Relaxed point defects in Ag2ZnC2O6 (R-3)

Each is one defect in a periodic cell, named by the atoms that it adds and removes. Nearby atoms may have rearranged, and its site needn't be the most stable one. Unless it was free, the lattice is the bulk crystal's, which may come from another functional.

F in place of one O atom (Ag12C12FO35Zn6, charge +1), loosely relaxed in r2SCAN:
66
Lattice="-2.4771 -7.1509 5.7368 -7.4314 1.4302 5.7368 -7.4314 -1.4302 -5.7368" pbc="T T T"
Ag -7.439 -1.438 -2.338
O -10.764 -3.856 -1.251
O -5.783 -3.813 -1.212
O -8.646 -3.123 -1.242
C -9.916 -2.88 -1.217
C -4.932 -2.843 -1.207
O -10.34 -1.662 -1.232
O -5.35 -1.62 -1.238
Zn -12.306 -4.355 0.023
Zn -7.432 -4.266 -0.005
Zn -9.928 -0.008 -0.026
Zn -9.866 -8.396 0.121
O -2.022 -2.63 1.144
C -12.44 -1.429 1.132
O -13.714 -1.2 1.139
O -6.249 -5.485 1.213
O -12.021 -2.648 1.186
C -2.453 -1.412 1.17
O -3.723 -1.17 1.233
O -11.594 -0.453 1.152
O -1.605 -0.435 1.208
C -9.875 -5.658 1.297
O -11.146 -5.438 1.305
O -9.04 -4.679 1.302
O -7.024 -2.628 1.262
C -7.431 -1.405 1.27
O -8.699 -1.14 1.297
O -6.568 -0.438 1.326
O -9.441 -6.875 1.357
Ag -7.422 -7.202 2.441
Ag -12.37 -7.15 2.408
Ag -14.868 -2.855 2.421
Ag -4.931 -2.851 2.353
Ag -9.994 -2.814 2.385
Ag -9.97 0.013 3.227
Ag -7.372 -4.437 3.279
Ag -2.467 -4.284 3.315
Ag -4.906 0.061 3.281
Ag -12.417 -4.281 3.353
O -13.633 -5.996 4.447
O -6.145 -1.715 4.448
O -15.756 -6.708 4.504
O -10.775 -6.692 4.52
O -5.775 -6.728 4.495
O -3.647 -6.02 4.504
C -4.92 -5.762 4.531
C -14.896 -5.733 4.517
O -15.306 -4.51 4.532
O -10.354 -4.493 4.524
O -5.327 -4.537 4.516
O -8.279 -2.481 4.457
O -11.09 -1.659 4.492
C -7.376 -1.642 4.5
F -7.844 -0.309 4.54
O -8.659 -5.952 4.562
C -9.928 -5.713 4.561
Zn -7.431 -7.137 5.753
Zn -9.983 -2.885 5.768
C -7.416 -4.256 6.914
O -6.57 -3.277 6.903
O -12.005 -5.535 6.987
O -6.996 -5.476 6.951
C -12.417 -4.31 6.957
O -8.684 -4.001 6.962
O -11.554 -3.347 7.013
Ag -9.914 -5.661 8.098

F in place of one O atom (Ag12C12FO35Zn6, charge -1), loosely relaxed in r2SCAN:
66
Lattice="-2.4771 -7.1509 5.7368 -7.4314 1.4302 5.7368 -7.4314 -1.4302 -5.7368" pbc="T T T"
Ag -7.434 -1.482 -2.388
O -5.786 -3.791 -1.37
O -8.802 -3.069 -1.371
O -10.486 -1.586 -1.358
O -5.302 -1.605 -1.355
O -10.913 -3.782 -1.256
C -10.063 -2.812 -1.301
C -4.922 -2.84 -1.263
Zn -7.496 -4.227 -0.148
Zn -9.875 -8.466 0.059
O -6.921 -2.57 0.835
C -7.407 -1.384 0.933
O -8.684 -1.199 0.955
O -9.135 -4.637 1.073
O -6.606 -0.386 1.098
C -9.945 -5.626 1.186
O -6.307 -5.463 1.23
O -11.948 -2.659 1.183
C -12.321 -1.431 1.223
O -13.576 -1.108 1.247
O -3.794 -1.119 1.238
O -1.627 -0.533 1.242
O -9.494 -6.842 1.278
O -11.216 -5.414 1.276
O -4.194 -4.747 1.291
C -2.547 -1.438 1.31
O -11.428 -0.498 1.317
O -2.248 -2.671 1.535
Ag -14.876 -2.825 2.152
Ag -5.036 -2.826 2.337
Ag -12.343 -7.164 2.4
Ag -7.451 -7.225 2.377
Ag -9.375 -2.753 2.598
Ag -7.358 -4.408 3.191
Ag -12.239 -4.215 3.274
Ag -2.498 -4.263 3.437
Ag -9.802 -0.083 3.44
Ag -5.282 -0.065 3.447
C -7.635 -2.397 4.22
O -6.361 -2.061 4.17
O -10.734 -6.694 4.429
O -15.237 -4.421 4.444
F -7.7 0.249 4.361
O -5.735 -6.751 4.521
O -8.619 -5.957 4.505
O -13.505 -5.827 4.547
O -15.593 -6.614 4.639
C -9.891 -5.723 4.557
C -14.781 -5.627 4.565
O -11.096 -1.682 4.603
O -3.697 -5.821 4.659
C -4.975 -5.706 4.656
O -10.33 -4.517 4.663
O -5.527 -4.547 4.721
O -8.238 -2.22 5.303
Zn -12.419 -7.138 5.667
Zn -7.4 -7.123 5.721
Zn -5.061 -2.829 5.738
Zn -9.983 -2.91 5.898
O -12.049 -5.509 6.972
C -12.469 -4.297 6.965
O -7.04 -5.589 7.12
C -7.423 -4.356 7.143
O -8.681 -4.073 7.214
O -6.541 -3.412 7.168
Ag -10.002 -5.726 8.102

F in place of one O atom (Ag12C12FO35Zn6, atomic moments summing to 0.8 μB), loosely relaxed in r2SCAN:
66
Lattice="-2.4771 -7.1509 5.7368 -7.4314 1.4302 5.7368 -7.4314 -1.4302 -5.7368" pbc="T T T"
Ag -7.47 -1.443 -2.424
O -5.83 -3.788 -1.278
O -10.427 -1.608 -1.296
O -5.378 -1.596 -1.306
O -10.808 -3.818 -1.201
O -8.714 -3.05 -1.235
C -9.983 -2.825 -1.22
C -4.976 -2.823 -1.223
Zn -7.468 -4.259 -0.054
Zn -9.893 -8.548 -0.017
Zn -12.312 -4.381 0.061
O -7.006 -2.609 1.1
C -12.375 -1.483 1.149
C -7.427 -1.39 1.125
O -13.639 -1.247 1.084
O -9.06 -4.776 1.235
O -11.947 -2.708 1.226
O -8.698 -1.14 1.204
O -1.602 -0.564 1.229
O -11.524 -0.517 1.221
O -6.583 -0.418 1.155
O -9.478 -6.975 1.329
C -9.899 -5.758 1.285
O -6.32 -5.447 1.304
O -4.205 -4.743 1.276
C -2.526 -1.462 1.295
O -3.773 -1.126 1.259
O -11.168 -5.51 1.36
O -2.224 -2.706 1.483
Ag -14.881 -2.819 2.324
Ag -7.381 -7.255 2.422
Ag -12.402 -7.229 2.429
Ag -9.866 -2.831 2.356
Ag -4.973 -2.822 2.394
Ag -7.47 -4.237 3.24
Ag -12.342 -4.226 3.314
Ag -2.481 -4.311 3.409
Ag -9.841 -0.096 3.403
Ag -5.158 0.017 3.362
F -7.656 0.305 4.13
O -15.222 -4.424 4.449
C -7.416 -2.382 4.352
O -6.242 -1.936 4.361
O -10.718 -6.671 4.54
O -5.742 -6.738 4.528
O -13.507 -5.86 4.527
O -8.608 -5.932 4.458
C -9.881 -5.694 4.533
C -14.784 -5.643 4.549
O -10.299 -4.467 4.525
O -15.603 -6.619 4.597
C -4.972 -5.703 4.618
O -5.484 -4.515 4.587
O -11.144 -1.652 4.579
O -3.696 -5.824 4.689
O -8.433 -2 4.926
Zn -12.399 -7.135 5.719
Zn -7.409 -7.13 5.715
Zn -10.035 -2.881 5.84
O -12.075 -5.505 7.01
O -7.003 -5.506 6.999
C -12.485 -4.289 6.995
C -7.405 -4.282 6.957
O -8.671 -4.013 6.966
O -6.559 -3.308 6.972
Ag -9.926 -5.592 7.986

F in place of one O atom (Ag12C12FO35Zn6, charge +1), loosely relaxed in HSE06:
66
Lattice="-2.4771 -7.1509 5.7368 -7.4314 1.4302 5.7368 -7.4314 -1.4302 -5.7368" pbc="T T T"
Ag -7.44 -1.437 -2.289
O -10.766 -3.849 -1.257
O -5.787 -3.806 -1.22
O -8.656 -3.132 -1.244
C -9.917 -2.883 -1.221
C -4.935 -2.847 -1.213
O -10.332 -1.67 -1.233
O -5.344 -1.629 -1.241
Zn -12.305 -4.357 0.027
Zn -7.429 -4.268 -0.001
Zn -9.928 -0.009 -0.026
Zn -9.866 -8.39 0.123
O -2.03 -2.622 1.143
C -12.435 -1.429 1.139
O -13.7 -1.194 1.142
O -6.238 -5.479 1.221
O -12.021 -2.641 1.191
C -2.451 -1.409 1.173
O -3.711 -1.162 1.236
O -11.589 -0.463 1.162
O -1.604 -0.442 1.214
C -9.872 -5.657 1.301
O -11.135 -5.435 1.308
O -9.036 -4.689 1.304
O -7.03 -2.621 1.265
C -7.43 -1.404 1.275
O -8.689 -1.135 1.302
O -6.565 -0.449 1.33
O -9.448 -6.869 1.36
Ag -9.989 -2.815 2.339
Ag -4.929 -2.847 2.307
Ag -7.418 -7.2 2.399
Ag -12.373 -7.149 2.366
Ag -14.869 -2.853 2.376
Ag -7.377 -4.44 3.315
Ag -9.993 0.013 3.253
Ag -4.904 0.061 3.318
Ag -12.418 -4.286 3.398
Ag -2.469 -4.287 3.361
O -13.643 -6.001 4.447
O -6.153 -1.722 4.45
O -15.759 -6.699 4.5
O -10.777 -6.681 4.514
O -5.782 -6.718 4.486
O -3.661 -6.027 4.499
C -4.924 -5.763 4.525
C -14.896 -5.735 4.515
O -15.299 -4.518 4.532
O -10.348 -4.5 4.521
O -5.324 -4.544 4.513
O -8.278 -2.468 4.455
O -11.102 -1.667 4.488
C -7.375 -1.639 4.499
F -7.834 -0.316 4.539
O -8.67 -5.958 4.558
C -9.929 -5.714 4.556
Zn -7.431 -7.137 5.754
Zn -9.986 -2.886 5.771
C -7.415 -4.254 6.919
O -6.569 -3.286 6.908
O -12.01 -5.527 6.989
O -7.003 -5.469 6.954
C -12.415 -4.308 6.965
O -8.674 -3.997 6.966
O -11.551 -3.355 7.022
Ag -9.909 -5.657 8.043

F in place of one O atom (Ag12C12FO35Zn6, atomic moments summing to 0.7 μB), loosely relaxed in HSE06:
66
Lattice="-2.4771 -7.1509 5.7368 -7.4314 1.4302 5.7368 -7.4314 -1.4302 -5.7368" pbc="T T T"
Ag -7.469 -1.436 -2.375
O -5.829 -3.774 -1.288
O -10.418 -1.613 -1.293
O -5.363 -1.602 -1.307
O -10.81 -3.804 -1.213
O -8.722 -3.051 -1.235
C -9.982 -2.823 -1.225
C -4.97 -2.823 -1.232
Zn -7.463 -4.249 -0.05
Zn -9.893 -8.538 -0.019
Zn -12.307 -4.389 0.065
O -7.016 -2.607 1.116
C -7.429 -1.395 1.139
O -13.634 -1.238 1.098
O -9.06 -4.782 1.244
O -11.963 -2.699 1.223
C -12.379 -1.48 1.159
O -8.691 -1.142 1.215
O -1.598 -0.57 1.237
O -11.524 -0.528 1.234
O -6.583 -0.434 1.164
O -9.485 -6.965 1.328
C -9.899 -5.754 1.288
O -6.312 -5.442 1.299
O -4.202 -4.754 1.291
C -2.523 -1.457 1.295
O -3.761 -1.119 1.265
O -11.159 -5.505 1.358
O -2.225 -2.697 1.466
Ag -14.889 -2.828 2.269
Ag -9.872 -2.836 2.308
Ag -7.389 -7.255 2.391
Ag -12.407 -7.226 2.388
Ag -4.971 -2.814 2.364
Ag -7.469 -4.291 3.259
Ag -12.343 -4.223 3.347
Ag -2.464 -4.303 3.444
Ag -9.84 -0.081 3.445
Ag -5.154 0.032 3.405
F -7.651 0.321 4.126
C -7.401 -2.385 4.35
O -15.202 -4.421 4.448
O -6.235 -1.955 4.363
O -10.725 -6.661 4.535
O -5.749 -6.72 4.519
O -13.511 -5.861 4.528
O -8.623 -5.943 4.459
C -9.885 -5.697 4.528
C -14.778 -5.636 4.548
O -10.291 -4.475 4.515
O -15.604 -6.597 4.598
C -4.973 -5.699 4.612
O -5.475 -4.518 4.584
O -11.145 -1.658 4.566
O -3.707 -5.828 4.681
O -8.429 -2.01 4.893
Zn -12.407 -7.137 5.718
Zn -7.408 -7.13 5.712
Zn -10.047 -2.898 5.843
O -12.088 -5.498 7.014
O -7.019 -5.503 7.003
C -12.487 -4.286 7.001
C -7.414 -4.285 6.967
O -8.67 -4.011 6.977
O -6.561 -3.326 6.986
Ag -9.934 -5.613 7.939

F in place of one O atom (Ag12C12FO35Zn6, charge -1), loosely relaxed in HSE06:
66
Lattice="-2.4771 -7.1509 5.7368 -7.4314 1.4302 5.7368 -7.4314 -1.4302 -5.7368" pbc="T T T"
Ag -7.426 -1.485 -2.355
O -5.783 -3.784 -1.367
O -8.801 -3.068 -1.355
O -5.29 -1.615 -1.351
O -10.902 -3.766 -1.251
C -10.053 -2.805 -1.291
C -4.919 -2.844 -1.265
O -10.469 -1.585 -1.347
Zn -7.493 -4.227 -0.14
Zn -9.881 -8.463 0.041
O -6.936 -2.56 0.847
C -7.404 -1.377 0.954
O -8.671 -1.181 0.983
O -9.136 -4.668 1.08
O -6.598 -0.392 1.116
C -9.949 -5.645 1.195
O -6.304 -5.443 1.245
O -11.953 -2.657 1.196
C -12.319 -1.432 1.226
O -13.567 -1.112 1.238
O -3.782 -1.112 1.247
O -1.622 -0.553 1.242
O -9.51 -6.857 1.284
O -11.209 -5.425 1.285
O -4.196 -4.746 1.309
C -2.546 -1.443 1.313
O -11.431 -0.505 1.32
O -2.253 -2.672 1.532
Ag -14.879 -2.828 2.086
Ag -7.446 -7.226 2.343
Ag -5.043 -2.814 2.322
Ag -12.353 -7.18 2.369
Ag -9.406 -2.75 2.554
Ag -7.388 -4.409 3.225
Ag -12.246 -4.217 3.302
Ag -2.488 -4.261 3.48
Ag -9.805 -0.081 3.49
Ag -5.265 -0.054 3.492
C -7.633 -2.407 4.21
O -6.368 -2.071 4.178
F -7.675 0.26 4.32
O -10.741 -6.699 4.429
O -15.218 -4.423 4.434
O -5.741 -6.742 4.513
O -8.637 -5.978 4.491
O -13.506 -5.834 4.541
O -15.584 -6.601 4.642
O -3.714 -5.826 4.647
C -9.898 -5.738 4.552
C -4.984 -5.704 4.642
C -14.773 -5.625 4.56
O -11.101 -1.694 4.593
O -5.522 -4.55 4.701
O -10.328 -4.537 4.664
O -8.253 -2.192 5.276
Zn -12.414 -7.132 5.675
Zn -7.399 -7.125 5.723
Zn -5.053 -2.834 5.735
Zn -9.985 -2.921 5.894
O -12.068 -5.491 6.99
C -12.475 -4.282 6.983
O -7.044 -5.573 7.11
C -7.42 -4.347 7.13
O -8.67 -4.06 7.198
O -6.534 -3.418 7.156
Ag -9.995 -5.707 8.036

N in place of one O atom (Ag12C12NO35Zn6, charge -1), loosely relaxed in r2SCAN:
66
Lattice="-2.4771 -7.1509 5.7368 -7.4314 1.4302 5.7368 -7.4314 -1.4302 -5.7368" pbc="T T T"
Ag -7.433 -1.434 -2.446
O -5.863 -3.836 -1.3
O -8.66 -3.114 -1.278
O -5.357 -1.66 -1.299
O -10.336 -1.627 -1.281
O -10.782 -3.824 -1.248
C -9.925 -2.856 -1.245
C -4.978 -2.894 -1.243
Zn -7.441 -4.305 0.004
Zn -4.937 -0.023 -0.032
O -8.692 -1.281 1.043
O -6.597 -0.488 1.04
C -7.421 -1.472 1.061
O -9.555 -6.928 1.224
C -9.951 -5.704 1.215
O -9.089 -4.737 1.224
O -6.972 -2.686 1.176
C -2.47 -1.455 1.213
O -3.737 -1.213 1.202
O -6.197 -5.478 1.265
O -11.22 -5.432 1.269
O -2.05 -2.677 1.258
O -11.945 -2.65 1.262
C -12.346 -1.418 1.27
O -13.604 -1.146 1.282
O -11.465 -0.467 1.341
O -1.617 -0.484 1.256
Ag -12.388 -7.17 2.396
Ag -7.461 -7.129 2.357
Ag -14.848 -2.855 2.389
Ag -9.851 -2.783 2.457
Ag -4.968 -2.823 2.457
Ag -12.331 -4.28 3.307
Ag -7.451 -4.242 3.313
Ag -2.459 -4.336 3.352
Ag -5.02 -0.004 3.399
Ag -9.908 -0.018 3.493
N -7.849 -0.135 4.29
O -10.749 -6.685 4.431
O -8.621 -5.98 4.446
O -5.833 -6.631 4.519
C -9.887 -5.726 4.492
O -15.238 -4.466 4.499
O -10.296 -4.501 4.523
O -5.442 -4.435 4.52
O -8.295 -2.402 4.506
O -11.157 -1.753 4.524
O -6.168 -1.703 4.533
C -7.452 -1.376 4.457
O -13.512 -5.889 4.565
O -3.728 -5.846 4.629
C -14.79 -5.68 4.601
C -4.994 -5.648 4.577
O -15.603 -6.662 4.665
Zn -7.469 1.318 5.627
Zn -12.355 -7.128 5.749
Zn -9.873 -2.878 5.765
Zn -5.006 -2.826 5.756
O -11.907 -5.482 6.936
O -7.036 -5.568 7.032
C -7.478 -4.351 7.013
C -12.351 -4.277 6.959
O -6.648 -3.366 7.019
O -11.526 -3.279 7.005
O -8.755 -4.13 7.051
Ag -9.887 -5.864 8.223

N in place of one O atom (Ag12C12NO35Zn6, charge +1), loosely relaxed in r2SCAN:
66
Lattice="-2.4771 -7.1509 5.7368 -7.4314 1.4302 5.7368 -7.4314 -1.4302 -5.7368" pbc="T T T"
Ag -7.442 -1.445 -2.379
O -10.775 -3.819 -1.251
O -8.633 -3.163 -1.252
C -4.942 -2.885 -1.251
O -5.318 -1.652 -1.326
O -10.268 -1.637 -1.257
O -5.793 -3.848 -1.231
C -9.89 -2.875 -1.227
Zn -7.404 -4.321 0.048
Zn -4.948 -0.018 -0.009
Zn -9.867 0.007 0.052
O -6.623 -0.478 1.122
O -12.034 -2.669 1.171
O -2.033 -2.689 1.171
C -7.445 -1.474 1.152
C -2.48 -1.475 1.155
C -12.434 -1.437 1.176
O -8.714 -1.267 1.16
O -13.698 -1.175 1.155
O -3.751 -1.247 1.167
O -1.647 -0.487 1.194
O -9.548 -6.936 1.273
C -9.929 -5.704 1.25
O -6.194 -5.525 1.332
O -11.195 -5.417 1.295
O -9.059 -4.75 1.26
O -6.991 -2.686 1.25
O -11.554 -0.496 1.289
Ag -12.325 -7.173 2.398
Ag -7.47 -7.179 2.371
Ag -14.857 -2.851 2.42
Ag -9.986 -2.86 2.364
Ag -4.937 -2.879 2.403
Ag -12.375 -4.337 3.345
Ag -2.436 -4.281 3.353
Ag -7.498 -4.209 3.352
Ag -4.829 0.014 3.363
Ag -9.973 -0.008 3.46
N -7.956 -0.091 4.065
O -6.205 -1.55 4.334
C -7.475 -1.321 4.298
O -8.317 -2.289 4.442
O -10.733 -6.673 4.505
O -5.789 -6.647 4.512
O -8.605 -5.963 4.502
C -9.876 -5.712 4.54
O -15.259 -4.497 4.545
O -10.285 -4.484 4.53
O -5.47 -4.437 4.537
O -11.101 -1.727 4.465
O -15.688 -6.692 4.57
O -13.57 -5.966 4.601
O -3.708 -5.813 4.609
C -14.837 -5.715 4.598
C -4.98 -5.638 4.573
Zn -2.539 -7.127 5.716
Zn -4.966 -2.847 5.728
Zn -9.94 -2.916 5.792
O -6.682 -3.329 6.911
C -7.463 -4.34 6.989
O -11.519 -3.356 7.035
O -11.918 -5.56 7.121
O -7.009 -5.552 7.063
C -12.354 -4.345 7.053
O -8.759 -4.16 7.058
Ag -9.676 -5.847 8.309

N in place of one O atom (Ag12C12NO35Zn6, atomic moments summing to 0.8 μB), loosely relaxed in r2SCAN:
66
Lattice="-2.4771 -7.1509 5.7368 -7.4314 1.4302 5.7368 -7.4314 -1.4302 -5.7368" pbc="T T T"
Ag -7.43 -1.444 -2.401
O -5.797 -3.843 -1.256
O -8.647 -3.137 -1.257
C -4.941 -2.878 -1.251
O -5.331 -1.65 -1.307
O -10.312 -1.64 -1.255
O -10.774 -3.833 -1.25
C -9.911 -2.87 -1.228
Zn -7.429 -4.309 0.006
Zn -9.891 -0.007 0.018
Zn -4.946 -0.015 -0.03
C -7.434 -1.477 1.134
O -6.606 -0.495 1.09
C -9.944 -5.712 1.226
O -9.076 -4.754 1.231
O -11.989 -2.655 1.212
O -6.999 -2.697 1.231
O -2.049 -2.673 1.226
C -2.483 -1.455 1.199
C -12.388 -1.424 1.235
O -8.705 -1.253 1.158
O -3.753 -1.219 1.196
O -1.642 -0.475 1.243
O -9.559 -6.941 1.253
O -6.211 -5.497 1.258
O -11.209 -5.426 1.273
O -13.649 -1.152 1.25
O -11.51 -0.476 1.324
Ag -12.371 -7.162 2.405
Ag -7.47 -7.141 2.369
Ag -14.854 -2.863 2.408
Ag -9.927 -2.852 2.401
Ag -4.952 -2.859 2.428
Ag -12.368 -4.313 3.324
Ag -2.445 -4.318 3.343
Ag -7.475 -4.242 3.308
Ag -4.94 0.02 3.33
Ag -9.87 -0.01 3.439
N -7.842 -0.112 4.293
C -7.446 -1.378 4.443
O -10.744 -6.687 4.477
O -5.792 -6.666 4.498
O -8.62 -5.972 4.474
C -9.889 -5.721 4.516
O -15.251 -4.494 4.513
O -10.3 -4.495 4.518
O -5.467 -4.455 4.526
O -8.306 -2.343 4.512
O -11.103 -1.717 4.473
O -6.176 -1.652 4.455
O -15.655 -6.695 4.617
O -13.552 -5.95 4.56
O -3.712 -5.839 4.613
C -14.825 -5.715 4.589
C -4.981 -5.656 4.567
Zn -4.987 -2.839 5.734
Zn -7.477 1.409 5.711
Zn -9.913 -2.891 5.771
O -7.027 -5.551 7.024
O -11.934 -5.52 6.991
C -12.371 -4.307 6.971
C -7.463 -4.332 6.985
O -8.743 -4.113 7.036
O -11.534 -3.32 6.997
O -6.642 -3.341 6.962
Ag -9.89 -5.847 8.21

Tl in place of one Zn atom (Ag12C12O36TlZn5, charge +1), loosely relaxed in r2SCAN:
66
Lattice="-2.4771 -7.1509 5.7368 -7.4314 1.4302 5.7368 -7.4314 -1.4302 -5.7368" pbc="T T T"
Ag -7.444 -1.44 -2.26
O -10.785 -3.863 -1.287
O -8.653 -3.177 -1.266
O -5.339 -1.608 -1.266
O -5.794 -3.802 -1.204
C -9.92 -2.901 -1.229
C -4.937 -2.839 -1.215
O -10.318 -1.677 -1.218
Zn -7.41 -4.285 0.017
Zn -9.878 -0.033 -0.013
O -11.171 -5.532 1.14
O -2.034 -2.608 1.134
O -11.56 -0.459 1.147
C -9.901 -5.677 1.216
O -9.093 -4.683 1.225
O -11.881 -2.679 1.244
O -6.992 -2.665 1.246
C -12.333 -1.479 1.219
C -7.415 -1.445 1.207
C -2.534 -1.432 1.218
O -8.681 -1.202 1.201
O -3.8 -1.227 1.234
O -6.565 -0.472 1.248
O -6.235 -5.485 1.253
O -13.622 -1.291 1.348
O -9.411 -6.886 1.362
O -1.729 -0.407 1.362
Ag -4.974 -2.932 2.427
Ag -7.37 -7.175 2.481
Ag -12.437 -7.064 2.486
Ag -14.913 -2.896 2.489
Ag -9.855 -2.812 2.475
Ag -7.48 -4.342 3.262
Ag -2.429 -4.263 3.251
Ag -12.366 -4.221 3.309
Ag -4.902 -0.088 3.25
Ag -9.96 0.024 3.254
O -15.613 -6.744 4.368
O -3.714 -5.868 4.388
O -7.924 -0.267 4.371
O -10.776 -6.679 4.484
O -13.54 -5.926 4.499
O -8.659 -5.95 4.533
C -14.806 -5.721 4.514
C -9.925 -5.705 4.527
C -5.002 -5.677 4.513
O -10.348 -4.486 4.488
O -5.455 -4.477 4.49
O -8.241 -2.471 4.51
O -11.101 -1.665 4.479
C -7.435 -1.476 4.518
O -5.78 -6.694 4.581
O -15.303 -4.543 4.6
O -6.165 -1.623 4.596
Zn -7.46 -7.119 5.746
Zn -9.926 -2.866 5.717
Zn -4.953 -2.865 5.736
C -12.4 -4.313 6.948
O -11.542 -3.35 6.94
O -12 -5.544 6.997
O -7.019 -5.476 6.95
C -7.417 -4.252 6.963
O -8.683 -3.975 7
O -6.552 -3.29 7.023
Ag -9.895 -5.71 7.997
Tl -9.913 -5.721 11.455

Tl in place of one Zn atom (Ag12C12O36TlZn5, charge -1), loosely relaxed in r2SCAN:
66
Lattice="-2.4771 -7.1509 5.7368 -7.4314 1.4302 5.7368 -7.4314 -1.4302 -5.7368" pbc="T T T"
Ag -7.447 -1.438 -2.276
O -10.777 -3.853 -1.305
O -8.66 -3.134 -1.22
C -9.925 -2.881 -1.204
C -4.938 -2.852 -1.166
O -10.351 -1.669 -1.176
O -5.36 -1.638 -1.194
O -5.764 -3.835 -1.134
Zn -7.419 -4.265 0.002
Tl -14.793 0 0.012
Zn -9.882 -0.024 -0.009
O -11.203 -5.472 1.146
O -9.124 -4.597 1.166
O -11.773 -2.727 1.234
O -2.151 -2.699 1.237
C -7.42 -1.441 1.177
O -3.894 -1.286 1.223
O -8.688 -1.233 1.151
O -11.436 -0.505 1.24
O -6.592 -0.458 1.192
O -6.249 -5.484 1.255
O -6.976 -2.656 1.258
C -9.933 -5.584 1.377
C -12.218 -1.528 1.417
C -2.628 -1.497 1.387
O -1.843 -0.557 1.738
O -13.406 -1.328 1.83
O -9.494 -6.684 1.853
Ag -7.383 -7.245 2.374
Ag -14.962 -2.877 2.378
Ag -12.418 -7.051 2.464
Ag -4.995 -2.98 2.479
Ag -9.782 -2.744 2.542
Ag -7.552 -4.415 3.198
Ag -12.348 -4.16 3.242
Ag -4.92 -0.109 3.271
Ag -2.39 -4.292 3.352
Ag -9.958 0.083 3.362
O -15.469 -6.573 3.898
O -7.847 -0.445 3.926
O -3.909 -5.867 3.993
C -14.701 -5.644 4.313
C -5.115 -5.646 4.334
C -7.407 -1.561 4.365
O -5.931 -6.65 4.467
O -13.441 -5.858 4.508
O -15.188 -4.451 4.494
O -10.377 -4.492 4.482
O -5.545 -4.436 4.486
O -11.094 -1.661 4.484
O -10.757 -6.691 4.561
O -8.663 -5.912 4.593
C -9.93 -5.706 4.568
O -8.222 -2.548 4.552
O -6.135 -1.682 4.579
Zn -7.469 -7.131 5.747
Zn -9.928 -2.884 5.729
Zn -4.954 -2.864 5.73
O -11.998 -5.521 6.948
O -6.977 -5.485 6.885
C -12.408 -4.301 6.917
C -7.408 -4.275 6.917
O -8.672 -4.022 6.928
O -11.567 -3.329 6.898
O -6.556 -3.303 7.026
Ag -9.904 -5.704 8.002

Tl in place of one Zn atom (Ag12C12O36TlZn5, atomic moments summing to 0.9 μB), loosely relaxed in r2SCAN:
66
Lattice="-2.4771 -7.1509 5.7368 -7.4314 1.4302 5.7368 -7.4314 -1.4302 -5.7368" pbc="T T T"
Tl -7.424 -1.435 -5.725
Ag -7.45 -1.442 -2.285
O -10.78 -3.869 -1.302
O -8.652 -3.17 -1.264
O -5.347 -1.615 -1.252
O -5.781 -3.809 -1.184
C -9.919 -2.904 -1.226
C -4.937 -2.839 -1.205
O -10.328 -1.686 -1.195
Zn -7.402 -4.268 0.011
Zn -9.867 -0.029 -0.022
O -11.189 -5.502 1.133
O -2.09 -2.639 1.15
O -9.114 -4.625 1.189
O -11.816 -2.699 1.229
O -6.964 -2.656 1.236
C -7.41 -1.443 1.184
O -3.862 -1.269 1.225
O -8.678 -1.227 1.166
O -11.49 -0.481 1.174
O -6.58 -0.458 1.223
C -9.916 -5.632 1.284
O -6.24 -5.494 1.256
C -12.278 -1.497 1.299
C -2.587 -1.457 1.291
O -9.459 -6.803 1.583
O -13.524 -1.292 1.553
O -1.793 -0.471 1.551
Ag -7.372 -7.225 2.426
Ag -14.947 -2.874 2.438
Ag -12.438 -7.038 2.481
Ag -4.988 -2.974 2.472
Ag -9.81 -2.758 2.519
Ag -7.527 -4.398 3.214
Ag -2.392 -4.277 3.297
Ag -12.352 -4.176 3.26
Ag -4.896 -0.116 3.251
Ag -9.969 0.068 3.303
O -15.545 -6.68 4.176
O -3.818 -5.867 4.189
O -7.878 -0.352 4.151
C -14.753 -5.694 4.44
C -5.065 -5.656 4.437
C -7.417 -1.522 4.45
O -10.761 -6.693 4.509
O -13.479 -5.886 4.508
C -9.929 -5.708 4.549
O -10.375 -4.496 4.498
O -5.521 -4.451 4.504
O -8.222 -2.526 4.544
O -11.097 -1.658 4.476
O -5.851 -6.674 4.553
O -8.661 -5.925 4.569
O -15.248 -4.511 4.583
O -6.145 -1.654 4.6
Zn -9.936 -2.882 5.723
Zn -4.952 -2.862 5.736
Zn -7.472 -7.125 5.755
O -7.008 -5.468 6.926
C -12.401 -4.313 6.939
O -11.555 -3.344 6.921
O -11.992 -5.537 6.986
C -7.417 -4.25 6.957
O -8.684 -3.983 6.995
O -6.557 -3.284 7.036
Ag -9.889 -5.71 8.016
